Relaxed structures from a DFT study of Ti substituting for Al at the coincidence interface of NiAl(110) with O-terminated α-quartz SiO2(0001)

They can include metastable forms and reference structures, such as a clean host or a free molecule. Learned potentials proposed many of the starting structures, and made any amorphous part.

A slab (Al91Ni92O96Si40Ti, net moment 1.4 μB), relaxed in r2SCAN with the first 54 atoms held:
320
Lattice="8.5906 0 0 0 20.2483 0 0 0 36.5" pbc="T T F"
Si 1.721 12.199 15.049
O 2.204 10.683 15.067
Si 1.805 7.101 15.336
Si 5.924 9.851 15.316
Si 1.688 17.089 15.341
Si 6.051 14.707 15.378
Si 6.151 19.43 15.353
Si 1.35 2.234 15.541
Si 5.831 4.633 15.468
O 5.475 0.411 16.125
O 1.165 8.38 16.137
O 6.087 8.532 16.229
O 5.422 11.062 16.289
O 6.557 13.489 16.318
O 2.344 15.921 16.283
O 1.01 3.581 16.354
O 2.326 6.003 16.386
O 5.229 15.69 16.383
O 0.728 17.831 16.438
O 6.41 18.176 16.367
O 6.87 3.853 16.504
Al 2.36 9.73 16.47
O 1.416 0.973 16.603
O 4.889 5.296 16.65
O 1.46 12.817 16.575
Al 8.49 4.444 17.481
Al 3.287 5 17.531
Al 5.874 12.322 17.498
Al 5.809 16.915 17.548
Al 3.006 16.685 17.829
Al 0.069 16.781 17.811
Al 0.117 0.612 17.944
Al 2.833 0.674 17.907
Al 5.644 0.659 17.853
Al 0.334 8.46 17.875
Al 0.188 12.48 17.932
Al 2.891 12.56 17.924
Ni 1.487 14.754 17.912
Al 5.774 8.43 17.958
Ni 4.417 14.513 18.017
Ni 7.367 14.653 18.017
Al 5.869 4.613 18.116
Ni 4.17 10.477 18.078
Ni 1.561 18.764 18.133
Ni 7.201 18.951 18.122
Ni 7.101 2.482 18.219
Ni 1.925 3.15 18.195
Ni 1.363 6.28 18.234
Ni 4.206 18.799 18.171
Ni 4.3 2.659 18.31
Ni 7.466 6.517 18.319
Ni 7.521 10.481 18.267
Ni 2.962 8.428 18.371
Ni 1.549 10.507 18.466
O 3.619 18.623 6.504
O 4.514 12.817 6.595
O 8.091 16.006 6.604
O 0.29 10.147 6.721
O 0.006 0.394 6.842
O 4.613 2.854 6.846
O 8.556 5.291 6.85
O 4.349 7.269 6.871
O 5.251 11.875 7.678
O 0.922 4.361 7.766
O 5.011 16.925 7.785
O 0.908 19.723 7.814
O 5.273 1.829 7.907
O 0.964 9.302 7.918
Si 7.525 16.323 8.049
Si 3.848 18.123 8.016
O 5.218 6.63 8.07
Si 4.05 12.868 8.143
Si 8.335 10.336 8.233
O 6.291 17.476 8.169
Si 8.286 0.369 8.428
Si 4.067 2.819 8.366
Si 8.296 5.2 8.441
Si 3.971 7.627 8.402
O 2.628 12.286 8.579
O 6.915 9.77 8.678
O 6.96 14.954 8.741
O 2.578 17.403 8.696
O 2.621 2.278 8.757
O 7.056 4.422 9.073
O 2.668 7.04 9.104
O 4.365 9.041 9.066
O 0.115 11.642 9.106
O 4.423 14.098 9.109
O 8.552 17.042 9.09
O 4.401 19.227 9.073
O 7.013 19.921 9.057
O 0.128 1.599 9.385
O 4.447 3.979 9.425
O 0.092 6.423 9.422
Si 5.734 9.573 9.749
Si 1.529 12.127 9.747
Si 5.807 14.618 9.796
Si 1.382 17.334 9.762
Si 5.694 19.638 9.93
Si 1.565 2.073 9.952
Si 5.845 4.386 10.131
Si 1.427 6.997 10.13
O 5.403 10.954 10.512
O 1.347 13.516 10.526
O 1.286 18.723 10.612
O 5.351 0.792 10.683
O 1.101 8.475 10.689
O 5.47 15.913 10.69
O 1.327 3.459 10.763
O 5.668 5.838 10.815
O 6.233 8.461 10.814
O 2.007 10.985 10.79
O 6.307 13.433 10.781
O 1.714 16.148 10.813
O 2.147 0.957 10.962
O 6 18.515 11.058
O 6.156 3.275 11.269
O 1.823 5.998 11.355
Si 1.655 9.665 11.636
Si 5.829 12.111 11.556
Si 1.589 14.736 11.551
Si 6.063 7.129 11.69
Si 5.788 17.074 11.746
Si 1.777 19.812 11.689
Si 5.725 1.824 11.85
Si 1.515 4.523 11.953
O 3.014 9.155 12.33
O 2.978 14.537 12.371
O 7.461 6.892 12.469
O 7.064 11.63 12.46
O 4.531 12.421 12.476
O 0.286 14.747 12.534
O 3.07 19.314 12.512
O 7.151 16.767 12.577
O 4.381 2.006 12.744
O 0.518 10.003 12.729
O 4.487 17.105 12.73
O 0.581 20.116 12.73
O 6.929 1.28 12.767
O 0.125 4.592 12.815
O 4.873 7.338 12.764
O 2.749 4.112 12.925
Si 3.886 13.626 13.338
Si 3.949 8.472 13.431
Si 8.174 15.881 13.443
Si 8.122 11.023 13.493
Si 3.876 18.368 13.533
Si 8.121 0.66 13.641
Si 8.047 5.868 13.561
Si 3.683 3.058 13.72
O 0.822 16.733 14.042
O 4.851 9.607 14.132
O 5.102 14.36 14.114
O 5.176 19.108 14.118
O 0.358 12.251 14.18
O 0.23 1.899 14.435
O 0.665 6.548 14.373
O 4.873 3.827 14.5
O 2.901 13.115 14.499
O 6.826 5.526 14.576
O 3.069 7.731 14.57
O 7.354 10.218 14.66
O 7.588 19.859 14.744
O 2.796 2.309 14.84
O 7.402 15.331 14.755
O 2.925 17.975 14.787
Ni 7.175 16.69 19.716
Ni 4.481 12.612 19.768
Ni 7.213 12.613 19.829
Ni 1.525 16.648 19.843
Ni 4.454 16.678 19.773
Ni 7.222 0.534 19.926
Al 0.118 14.618 19.903
Al 2.966 14.634 19.873
Al 5.85 14.643 19.902
Ni 1.517 0.437 19.987
Ni 4.36 0.494 19.993
Al 0.159 2.541 19.963
Ni 7.339 4.529 20.027
Ni 4.301 4.555 20.02
Al 5.813 6.528 20.043
Al 2.99 6.612 20.009
Ni 7.273 8.546 19.993
Al 5.838 10.587 19.983
Ni 1.552 12.591 20.022
Al 0.062 18.699 19.982
Al 5.801 18.743 19.987
Al 5.796 2.546 20.132
Ni 1.558 4.577 20.142
Ni 4.519 8.58 20.128
Al 2.919 18.69 20.054
Al 2.914 2.48 20.178
Al 0.157 6.569 20.219
Ni 1.478 8.591 20.245
Al 0.077 10.594 20.24
Al 3.06 10.557 20.169
Ni 1.543 14.635 21.886
Ni 7.24 14.64 21.924
Ni 4.416 14.658 21.902
Al 0.064 16.653 21.89
Al 2.976 16.654 21.895
Al 5.835 16.672 21.903
Al 0.084 0.475 22.006
Al 2.942 0.46 22.048
Al 5.824 0.476 22.019
Ni 7.287 2.496 22.029
Al 0.079 12.638 22.017
Al 3.016 12.633 21.998
Al 5.819 12.634 21.959
Ni 1.484 18.678 22.003
Ni 4.404 18.681 21.988
Ni 7.247 18.698 22
Ni 1.488 2.497 22.096
Ni 4.387 2.498 22.096
Al 0.105 4.527 22.121
Al 2.967 4.531 22.128
Al 5.832 4.52 22.077
Ni 4.41 6.54 22.057
Ni 7.233 6.524 22.098
Ni 1.589 6.557 22.139
Al 2.998 8.569 22.132
Al 5.867 8.562 22.105
Ni 1.57 10.61 22.139
Ni 4.455 10.595 22.109
Ni 7.204 10.624 22.113
Al 0.077 8.572 22.157
Al 0.104 14.642 23.949
Al 2.96 14.645 23.948
Ni 1.528 16.662 23.891
Ni 4.399 0.476 24.046
Ni 7.255 0.467 24.044
Ni 1.559 12.614 24.039
Al 5.819 14.654 23.963
Ni 4.398 16.677 23.958
Ni 7.237 16.666 23.985
Al 0.093 18.697 24.013
Al 2.943 18.697 23.985
Al 5.821 18.691 24.012
Ni 1.521 0.493 24.069
Al 0.089 2.511 24.107
Al 2.959 2.503 24.105
Al 5.844 2.489 24.095
Ni 4.421 4.502 24.141
Al 0.102 6.549 24.131
Al 2.999 6.544 24.149
Al 5.824 6.539 24.143
Ni 4.421 8.565 24.129
Al 0.095 10.602 24.101
Al 2.987 10.598 24.108
Al 5.835 10.607 24.128
Ni 4.413 12.62 24.091
Ni 7.22 12.634 24.053
Ni 1.532 4.542 24.158
Ni 7.255 4.527 24.171
Ni 1.538 8.578 24.162
Ni 7.262 8.573 24.152
Ni 4.342 14.675 25.946
Al 0.175 16.666 25.916
Al 2.902 16.67 25.948
Al 0.092 12.629 26.005
Ni 1.531 14.621 25.995
Ni 7.292 14.669 25.954
Ni 1.549 18.73 26.036
Ni 4.326 18.679 25.96
Ni 7.272 18.655 26.012
Al 5.827 0.412 26.088
Al 0.096 0.483 26.059
Al 2.989 0.485 26.084
Ni 1.537 2.498 26.114
Ni 4.42 2.487 26.119
Ni 7.254 2.494 26.115
Ni 1.569 6.56 26.128
Ni 7.248 6.553 26.142
Al 2.991 8.585 26.138
Al 5.819 8.582 26.142
Ni 1.527 10.598 26.107
Ni 4.406 10.61 26.092
Ni 7.263 10.61 26.108
Al 2.992 12.618 26.119
Al 5.771 16.653 26.06
Al 0.113 4.545 26.193
Al 2.979 4.513 26.153
Al 5.826 4.522 26.193
Ni 4.4 6.552 26.206
Al 0.104 8.55 26.187
Al 5.778 12.701 26.2
Ni 7.416 16.652 27.805
Ni 7.349 12.624 27.947
Ni 1.468 12.657 27.938
Ni 5.846 14.711 27.94
Ni 4.18 16.594 27.925
Ni 4.444 0.428 28.047
Ni 1.572 0.476 27.982
Ni 7.261 0.464 28.035
Ni 1.478 16.657 28.011
Ni 5.738 18.546 27.972
Al 0.129 18.77 28.029
Ni 1.581 4.462 28.077
Ni 0.128 6.465 28.109
Ni 1.575 8.636 28.091
Ni 4.386 8.665 28.075
Ni 7.242 8.653 28.092
Al 0.05 14.628 28.147
Al 2.989 14.575 28.08
Al 5.837 2.427 28.195
Al 0.109 2.463 28.213
Al 3.004 2.46 28.229
Ni 7.261 4.48 28.16
Ni 4.368 4.564 28.17
Al 5.906 6.646 28.229
Al 0.114 10.659 28.221
Al 2.952 10.682 28.166
Al 5.844 10.654 28.155
Al 3.032 18.682 28.151
Al 2.878 6.577 28.272
Al 5.831 16.54 29.559
Al 0.103 7.994 29.79
Ti 6.646 19.269 29.805
Al 8.485 17.044 29.93
Al 5.83 4.537 30

A slab (Al91Ni92O96Si40Ti, net moment 2 μB), relaxed in r2SCAN with the first 54 atoms held:
320
Lattice="8.5906 0 0 0 20.2483 0 0 0 36.5" pbc="T T F"
Si 1.721 12.199 15.049
O 2.204 10.683 15.067
Si 1.805 7.101 15.336
Si 5.924 9.851 15.316
Si 1.688 17.089 15.341
Si 6.051 14.707 15.378
Si 6.151 19.43 15.353
Si 1.35 2.234 15.541
Si 5.831 4.633 15.468
O 5.475 0.411 16.125
O 1.165 8.38 16.137
O 6.087 8.532 16.229
O 5.422 11.062 16.289
O 6.557 13.489 16.318
O 2.344 15.921 16.283
O 1.01 3.581 16.354
O 2.326 6.003 16.386
O 5.229 15.69 16.383
O 0.728 17.831 16.438
O 6.41 18.176 16.367
O 6.87 3.853 16.504
Al 2.36 9.73 16.47
O 1.416 0.973 16.603
O 4.889 5.296 16.65
O 1.46 12.817 16.575
Al 8.49 4.444 17.481
Al 3.287 5 17.531
Al 5.874 12.322 17.498
Al 5.809 16.915 17.548
Al 3.006 16.685 17.829
Al 0.069 16.781 17.811
Al 0.117 0.612 17.944
Al 2.833 0.674 17.907
Al 5.644 0.659 17.853
Al 0.334 8.46 17.875
Al 0.188 12.48 17.932
Al 2.891 12.56 17.924
Ni 1.487 14.754 17.912
Al 5.774 8.43 17.958
Ni 4.417 14.513 18.017
Ni 7.367 14.653 18.017
Al 5.869 4.613 18.116
Ni 4.17 10.477 18.078
Ni 1.561 18.764 18.133
Ni 7.201 18.951 18.122
Ni 7.101 2.482 18.219
Ni 1.925 3.15 18.195
Ni 1.363 6.28 18.234
Ni 4.206 18.799 18.171
Ni 4.3 2.659 18.31
Ni 7.466 6.517 18.319
Ni 7.521 10.481 18.267
Ni 2.962 8.428 18.371
Ni 1.549 10.507 18.466
O 3.619 18.619 6.503
O 4.512 12.818 6.593
O 8.093 16.009 6.605
O 0.292 10.146 6.723
O 0.014 0.388 6.845
O 4.607 2.858 6.842
O 8.556 5.292 6.85
O 4.347 7.272 6.869
O 5.25 11.876 7.676
O 0.921 4.362 7.766
O 5.012 16.924 7.788
O 0.915 19.721 7.821
O 5.269 1.832 7.9
O 0.966 9.302 7.921
Si 7.525 16.324 8.049
Si 3.848 18.123 8.016
O 5.215 6.63 8.068
Si 4.049 12.869 8.143
Si 8.336 10.335 8.233
O 6.29 17.476 8.171
Si 8.289 0.365 8.431
Si 4.064 2.821 8.364
Si 8.296 5.2 8.44
Si 3.97 7.628 8.401
O 2.628 12.287 8.579
O 6.916 9.77 8.678
O 6.96 14.955 8.74
O 2.578 17.403 8.698
O 2.619 2.279 8.757
O 7.055 4.423 9.071
O 2.667 7.041 9.105
O 4.365 9.041 9.066
O 0.115 11.642 9.106
O 4.423 14.099 9.107
O 8.551 17.045 9.091
O 4.402 19.228 9.072
O 7.015 19.919 9.056
O 0.128 1.598 9.386
O 4.446 3.979 9.424
O 0.092 6.423 9.422
Si 5.734 9.573 9.749
Si 1.529 12.127 9.748
Si 5.807 14.618 9.794
Si 1.381 17.335 9.763
Si 5.695 19.638 9.929
Si 1.564 2.073 9.953
Si 5.845 4.386 10.13
Si 1.426 6.998 10.13
O 5.404 10.953 10.513
O 1.348 13.517 10.526
O 1.286 18.724 10.612
O 5.353 0.792 10.681
O 1.101 8.476 10.69
O 5.471 15.913 10.69
O 1.326 3.459 10.763
O 5.668 5.837 10.816
O 6.234 8.46 10.813
O 2.007 10.985 10.789
O 6.308 13.432 10.778
O 1.712 16.149 10.814
O 2.148 0.958 10.963
O 6 18.515 11.057
O 6.157 3.274 11.268
O 1.823 5.998 11.356
Si 1.654 9.666 11.636
Si 5.829 12.111 11.555
Si 1.588 14.736 11.551
Si 6.063 7.129 11.69
Si 5.788 17.074 11.746
Si 1.778 19.813 11.689
Si 5.725 1.823 11.849
Si 1.515 4.523 11.953
O 3.014 9.156 12.33
O 2.977 14.538 12.372
O 7.461 6.892 12.468
O 7.064 11.632 12.461
O 4.531 12.423 12.474
O 0.285 14.746 12.534
O 3.071 19.315 12.512
O 7.151 16.767 12.577
O 4.382 2.006 12.743
O 0.517 10.004 12.728
O 4.488 17.105 12.73
O 0.582 20.117 12.731
O 6.929 1.279 12.766
O 0.125 4.592 12.815
O 4.872 7.338 12.763
O 2.749 4.112 12.925
Si 3.886 13.627 13.338
Si 3.948 8.472 13.431
Si 8.174 15.881 13.443
Si 8.121 11.024 13.493
Si 3.877 18.368 13.533
Si 8.121 0.66 13.641
Si 8.047 5.868 13.561
Si 3.683 3.057 13.719
O 0.822 16.733 14.042
O 4.851 9.607 14.132
O 5.101 14.361 14.114
O 5.176 19.107 14.118
O 0.358 12.252 14.181
O 0.23 1.9 14.435
O 0.664 6.549 14.374
O 4.873 3.826 14.5
O 2.901 13.115 14.499
O 6.825 5.526 14.576
O 3.069 7.731 14.57
O 7.354 10.218 14.66
O 7.587 19.859 14.744
O 2.796 2.309 14.84
O 7.402 15.331 14.755
O 2.925 17.974 14.787
Ni 7.176 16.69 19.718
Ni 4.481 12.613 19.766
Ni 7.213 12.613 19.828
Ni 1.526 16.65 19.849
Ni 4.456 16.678 19.777
Ni 7.221 0.533 19.927
Al 0.118 14.621 19.903
Al 2.967 14.636 19.874
Al 5.85 14.644 19.902
Ni 1.517 0.435 19.989
Ni 4.361 0.493 19.995
Al 0.158 2.539 19.961
Ni 7.339 4.528 20.025
Ni 4.299 4.556 20.017
Al 5.813 6.527 20.04
Al 2.989 6.611 20.007
Ni 7.272 8.547 19.997
Al 5.836 10.586 19.979
Ni 1.553 12.593 20.018
Al 0.061 18.699 19.987
Al 5.801 18.742 19.994
Al 5.795 2.545 20.13
Ni 1.557 4.576 20.139
Ni 4.518 8.578 20.127
Al 2.922 18.689 20.06
Al 2.914 2.479 20.177
Al 0.156 6.569 20.218
Ni 1.479 8.591 20.245
Al 0.078 10.594 20.236
Al 3.061 10.556 20.167
Ni 1.544 14.636 21.884
Ni 7.238 14.636 21.924
Ni 4.421 14.655 21.901
Al 0.057 16.652 21.892
Al 2.984 16.655 21.904
Al 5.836 16.671 21.914
Al 0.078 0.473 22.005
Al 2.947 0.458 22.049
Al 5.825 0.475 22.023
Ni 7.284 2.498 22.028
Al 0.08 12.636 22.01
Al 3.019 12.632 21.991
Al 5.819 12.631 21.954
Ni 1.484 18.677 22.013
Ni 4.411 18.68 22.006
Ni 7.244 18.697 22.017
Ni 1.485 2.494 22.088
Ni 4.389 2.498 22.093
Al 0.105 4.526 22.116
Al 2.964 4.529 22.123
Al 5.83 4.519 22.07
Ni 4.408 6.536 22.054
Ni 7.232 6.521 22.099
Ni 1.588 6.556 22.137
Al 2.998 8.567 22.131
Al 5.864 8.558 22.104
Ni 1.571 10.607 22.132
Ni 4.455 10.592 22.105
Ni 7.202 10.615 22.102
Al 0.077 8.569 22.155
Al 0.106 14.639 23.947
Al 2.965 14.647 23.938
Ni 1.517 16.661 23.88
Ni 1.512 0.493 24.049
Ni 1.561 12.609 24.021
Ni 7.223 12.625 24.032
Al 5.821 14.655 23.972
Ni 4.42 16.686 23.981
Ni 7.231 16.666 24.005
Al 0.094 18.697 24.026
Al 2.947 18.7 24.002
Al 5.827 18.69 24.049
Ni 4.407 0.472 24.054
Ni 7.251 0.47 24.052
Al 0.088 2.514 24.102
Al 2.954 2.503 24.095
Al 5.842 2.49 24.095
Ni 4.417 4.503 24.13
Al 2.997 6.545 24.146
Al 5.819 6.542 24.139
Al 0.102 6.551 24.129
Ni 4.418 8.569 24.128
Ni 7.261 8.573 24.149
Al 0.095 10.601 24.093
Al 2.986 10.598 24.102
Al 5.835 10.608 24.121
Ni 4.414 12.623 24.085
Ni 1.53 4.544 24.154
Ni 7.252 4.533 24.157
Ni 1.537 8.577 24.161
Ni 4.335 14.687 25.946
Al 0.172 16.659 25.925
Al 2.9 16.676 25.901
Al 0.097 12.629 25.99
Ni 1.546 14.623 25.983
Ni 7.303 14.667 25.951
Ni 4.321 18.686 26.013
Ni 7.317 18.667 26.045
Al 5.832 0.411 26.102
Al 0.109 0.488 26.059
Al 2.956 0.483 26.055
Ni 1.537 2.509 26.107
Ni 4.405 2.484 26.107
Ni 7.253 2.503 26.108
Al 2.978 4.52 26.147
Ni 1.568 6.564 26.128
Ni 7.242 6.557 26.135
Al 2.989 8.588 26.136
Al 5.818 8.588 26.139
Ni 1.525 10.597 26.101
Ni 4.405 10.612 26.085
Ni 7.261 10.616 26.1
Al 2.991 12.617 26.106
Al 5.803 16.658 26.145
Ni 1.537 18.72 26.057
Al 5.819 4.528 26.179
Al 0.107 4.551 26.185
Ni 4.398 6.559 26.201
Al 0.101 8.552 26.183
Al 5.776 12.703 26.189
Ni 1.474 12.643 27.93
Ni 7.344 12.623 27.932
Ni 5.854 14.776 27.943
Ni 4.098 16.595 27.935
Ni 7.517 16.708 27.94
Ni 1.566 0.482 27.992
Ni 4.366 0.473 28.028
Ni 7.295 0.503 28.015
Ni 1.536 16.675 27.996
Ni 5.778 18.494 27.974
Ni 1.574 4.487 28.068
Ni 7.25 4.491 28.149
Ni 0.117 6.475 28.102
Ni 1.57 8.638 28.088
Ni 4.386 8.672 28.071
Ni 7.238 8.661 28.088
Al 2.998 14.54 28.096
Al 0.061 14.602 28.077
Al 0.099 18.794 28.119
Al 0.117 2.483 28.22
Al 2.979 2.494 28.234
Al 5.823 2.458 28.163
Ni 4.368 4.579 28.165
Al 5.904 6.655 28.225
Al 0.109 10.661 28.217
Al 2.953 10.681 28.161
Al 5.84 10.663 28.15
Al 3.015 18.707 28.184
Al 2.881 6.59 28.27
Ti 5.787 16.62 29.446
Al 5.881 19.966 29.701
Al 0.096 7.999 29.789
Al 5.828 4.547 29.997
Al 0.14 16.693 29.966

A slab (Al91Ni92O96Si40Ti, net moment 1.9 μB), relaxed in r2SCAN with the first 54 atoms held:
320
Lattice="8.5906 0 0 0 20.2483 0 0 0 36.5" pbc="T T F"
Si 1.721 12.199 15.049
O 2.204 10.683 15.067
Si 1.805 7.101 15.336
Si 5.924 9.851 15.316
Si 1.688 17.089 15.341
Si 6.051 14.707 15.378
Si 6.151 19.43 15.353
Si 1.35 2.234 15.541
Si 5.831 4.633 15.468
O 5.475 0.411 16.125
O 1.165 8.38 16.137
O 6.087 8.532 16.229
O 5.422 11.062 16.289
O 6.557 13.489 16.318
O 2.344 15.921 16.283
O 1.01 3.581 16.354
O 2.326 6.003 16.386
O 5.229 15.69 16.383
O 0.728 17.831 16.438
O 6.41 18.176 16.367
O 6.87 3.853 16.504
Al 2.36 9.73 16.47
O 1.416 0.973 16.603
O 4.889 5.296 16.65
O 1.46 12.817 16.575
Al 8.49 4.444 17.481
Al 3.287 5 17.531
Al 5.874 12.322 17.498
Al 5.809 16.915 17.548
Al 3.006 16.685 17.829
Al 0.069 16.781 17.811
Al 0.117 0.612 17.944
Al 2.833 0.674 17.907
Al 5.644 0.659 17.853
Al 0.334 8.46 17.875
Al 0.188 12.48 17.932
Al 2.891 12.56 17.924
Ni 1.487 14.754 17.912
Al 5.774 8.43 17.958
Ni 4.417 14.513 18.017
Ni 7.367 14.653 18.017
Al 5.869 4.613 18.116
Ni 4.17 10.477 18.078
Ni 1.561 18.764 18.133
Ni 7.201 18.951 18.122
Ni 7.101 2.482 18.219
Ni 1.925 3.15 18.195
Ni 1.363 6.28 18.234
Ni 4.206 18.799 18.171
Ni 4.3 2.659 18.31
Ni 7.466 6.517 18.319
Ni 7.521 10.481 18.267
Ni 2.962 8.428 18.371
Ni 1.549 10.507 18.466
O 3.62 18.618 6.502
O 4.513 12.819 6.593
O 8.091 16.006 6.604
O 0.291 10.148 6.721
O 0.013 0.386 6.846
O 4.611 2.857 6.843
O 8.557 5.291 6.85
O 4.348 7.271 6.869
O 5.25 11.877 7.676
O 0.922 4.361 7.766
O 5.013 16.925 7.788
O 0.915 19.72 7.823
O 5.272 1.832 7.903
O 0.965 9.303 7.919
Si 7.526 16.324 8.049
Si 3.849 18.123 8.015
O 5.217 6.631 8.068
Si 4.049 12.87 8.143
Si 8.335 10.337 8.233
O 6.292 17.477 8.17
Si 8.29 0.366 8.431
Si 4.066 2.821 8.364
Si 8.297 5.2 8.441
Si 3.971 7.628 8.402
O 2.628 12.288 8.579
O 6.916 9.771 8.678
O 6.961 14.955 8.741
O 2.58 17.403 8.698
O 2.621 2.279 8.757
O 7.056 4.423 9.072
O 2.668 7.04 9.105
O 4.365 9.041 9.066
O 0.115 11.643 9.106
O 4.423 14.1 9.107
O 8.553 17.044 9.088
O 4.404 19.229 9.07
O 7.016 19.919 9.059
O 0.129 1.6 9.385
O 4.447 3.979 9.424
O 0.092 6.423 9.422
Si 5.734 9.573 9.749
Si 1.529 12.128 9.747
Si 5.807 14.618 9.795
Si 1.382 17.335 9.762
Si 5.695 19.638 9.929
Si 1.565 2.074 9.953
Si 5.845 4.386 10.13
Si 1.427 6.998 10.13
O 5.404 10.953 10.513
O 1.348 13.517 10.526
O 1.287 18.725 10.611
O 5.352 0.792 10.682
O 1.101 8.476 10.689
O 5.471 15.912 10.691
O 1.328 3.461 10.762
O 5.668 5.838 10.816
O 6.234 8.46 10.813
O 2.007 10.986 10.789
O 6.308 13.432 10.778
O 1.712 16.149 10.814
O 2.147 0.959 10.963
O 5.999 18.515 11.058
O 6.157 3.275 11.268
O 1.823 5.999 11.356
Si 1.654 9.666 11.635
Si 5.829 12.112 11.555
Si 1.588 14.737 11.551
Si 6.063 7.129 11.69
Si 5.788 17.074 11.747
Si 1.778 19.813 11.689
Si 5.725 1.824 11.849
Si 1.516 4.524 11.953
O 3.013 9.156 12.33
O 2.977 14.539 12.373
O 7.461 6.892 12.469
O 7.063 11.633 12.462
O 4.53 12.424 12.474
O 0.284 14.747 12.534
O 3.07 19.315 12.512
O 7.15 16.768 12.578
O 4.382 2.006 12.743
O 0.517 10.005 12.727
O 4.487 17.105 12.731
O 0.581 20.116 12.73
O 6.929 1.28 12.766
O 0.125 4.592 12.815
O 4.872 7.339 12.763
O 2.749 4.113 12.925
Si 3.885 13.627 13.338
Si 3.948 8.472 13.431
Si 8.173 15.882 13.444
Si 8.121 11.024 13.493
Si 3.876 18.369 13.533
Si 8.121 0.66 13.641
Si 8.047 5.868 13.561
Si 3.683 3.058 13.719
O 0.822 16.733 14.042
O 4.851 9.607 14.132
O 5.101 14.361 14.113
O 5.176 19.108 14.118
O 0.358 12.252 14.181
O 0.23 1.899 14.435
O 0.664 6.549 14.374
O 4.873 3.827 14.5
O 2.901 13.115 14.499
O 6.825 5.526 14.576
O 3.069 7.731 14.57
O 7.354 10.218 14.66
O 7.587 19.859 14.744
O 2.796 2.309 14.84
O 7.402 15.331 14.755
O 2.925 17.975 14.787
Ni 7.177 16.691 19.72
Ni 4.48 12.615 19.77
Ni 7.212 12.614 19.825
Ni 1.524 16.652 19.846
Ni 4.455 16.679 19.776
Ni 7.221 0.532 19.928
Al 0.119 14.621 19.902
Al 2.965 14.637 19.87
Al 5.852 14.646 19.899
Ni 1.516 0.436 19.988
Ni 4.36 0.491 19.994
Al 0.156 2.539 19.962
Ni 7.338 4.53 20.025
Ni 4.301 4.554 20.019
Al 5.811 6.529 20.039
Al 2.989 6.611 20.007
Ni 7.272 8.546 19.995
Al 5.836 10.587 19.98
Ni 1.552 12.594 20.02
Al 0.061 18.699 19.99
Al 5.801 18.742 19.996
Al 5.795 2.544 20.13
Ni 1.555 4.575 20.139
Ni 4.518 8.579 20.128
Al 2.92 18.689 20.059
Al 2.914 2.479 20.176
Al 0.157 6.57 20.217
Ni 1.479 8.593 20.246
Al 0.076 10.594 20.237
Al 3.061 10.556 20.168
Ni 1.546 14.632 21.884
Ni 7.242 14.644 21.919
Ni 4.417 14.655 21.891
Al 0.067 16.655 21.898
Al 2.979 16.653 21.9
Al 5.834 16.674 21.91
Al 0.078 0.472 22.005
Al 5.822 0.474 22.023
Ni 7.282 2.495 22.031
Al 0.077 12.638 22.01
Al 3.019 12.632 21.992
Al 5.822 12.635 21.951
Ni 1.492 18.678 22.02
Ni 4.4 18.681 22.009
Ni 7.244 18.695 22.024
Al 2.945 0.461 22.05
Ni 1.483 2.498 22.083
Ni 4.389 2.501 22.091
Al 0.102 4.528 22.115
Al 2.963 4.531 22.122
Al 5.831 4.521 22.069
Ni 4.408 6.535 22.053
Ni 7.231 6.527 22.093
Ni 1.586 6.556 22.139
Al 2.998 8.569 22.13
Al 5.863 8.561 22.103
Ni 1.57 10.61 22.134
Ni 4.456 10.598 22.11
Ni 7.202 10.62 22.108
Al 0.077 8.572 22.155
Al 0.104 14.642 23.944
Al 2.97 14.64 23.946
Ni 1.543 16.65 23.895
Ni 1.512 0.497 24.047
Ni 4.4 0.48 24.05
Ni 1.559 12.607 24.021
Ni 7.217 12.631 24.039
Al 5.82 14.658 23.952
Ni 4.398 16.679 23.968
Ni 7.235 16.675 23.996
Al 0.108 18.695 24.029
Al 2.943 18.698 24.027
Al 5.811 18.693 24.045
Ni 7.248 0.465 24.053
Al 0.085 2.512 24.098
Al 2.951 2.508 24.094
Al 5.841 2.49 24.096
Ni 4.42 4.507 24.127
Al 2.996 6.546 24.144
Al 5.821 6.542 24.137
Al 0.099 6.553 24.128
Ni 4.417 8.567 24.126
Ni 7.261 8.572 24.148
Al 0.093 10.602 24.094
Al 2.987 10.598 24.103
Al 5.837 10.604 24.125
Ni 4.423 12.616 24.084
Ni 1.523 4.548 24.15
Ni 7.252 4.531 24.156
Ni 1.539 8.578 24.161
Ni 4.368 14.672 25.943
Ni 7.28 14.678 25.943
Al 0.188 16.669 25.92
Al 0.089 12.627 25.988
Ni 1.535 14.614 25.966
Al 2.914 16.662 25.973
Ni 7.306 18.663 26.014
Al 5.826 0.404 26.105
Al 0.109 0.476 26.054
Al 2.946 0.5 26.06
Ni 1.517 2.52 26.096
Ni 4.413 2.489 26.104
Ni 7.258 2.491 26.118
Al 2.977 4.517 26.139
Ni 1.57 6.564 26.128
Ni 7.239 6.559 26.135
Al 2.99 8.588 26.134
Al 5.817 8.586 26.137
Ni 1.528 10.596 26.098
Ni 4.406 10.613 26.089
Ni 7.263 10.607 26.102
Al 2.997 12.621 26.104
Al 5.777 16.675 26.078
Ni 1.579 18.724 26.137
Ni 4.28 18.698 26.072
Al 5.821 4.528 26.178
Al 0.102 4.557 26.183
Ni 4.396 6.557 26.197
Al 0.103 8.55 26.181
Al 5.784 12.7 26.199
Ni 7.443 16.65 27.827
Ni 1.478 12.637 27.918
Ni 7.349 12.601 27.942
Ni 1.542 0.484 27.996
Ni 4.348 0.495 28.024
Ni 7.295 0.516 28.023
Ni 5.883 14.73 27.955
Ni 4.203 16.576 27.961
Ni 1.496 16.651 28.03
Ni 5.801 18.542 27.952
Ni 1.576 4.493 28.061
Ni 0.12 6.48 28.102
Ni 1.574 8.638 28.087
Ni 4.384 8.669 28.071
Ni 7.243 8.653 28.087
Al 0.061 14.583 28.068
Al 2.982 14.568 28.068
Al 0.051 18.77 28.108
Al 0.111 2.505 28.227
Al 2.964 2.496 28.229
Al 5.824 2.476 28.165
Ni 7.248 4.508 28.151
Ni 4.361 4.58 28.161
Al 5.896 6.657 28.223
Al 5.843 10.648 28.152
Al 0.117 10.652 28.214
Al 2.956 10.68 28.16
Al 2.881 6.592 28.271
Ti 3.018 18.663 28.253
Al 5.887 16.757 29.583
Al 5.825 19.995 29.682
Al 0.104 8.001 29.791
Al 8.582 16.711 29.937
Al 5.823 4.559 29.995
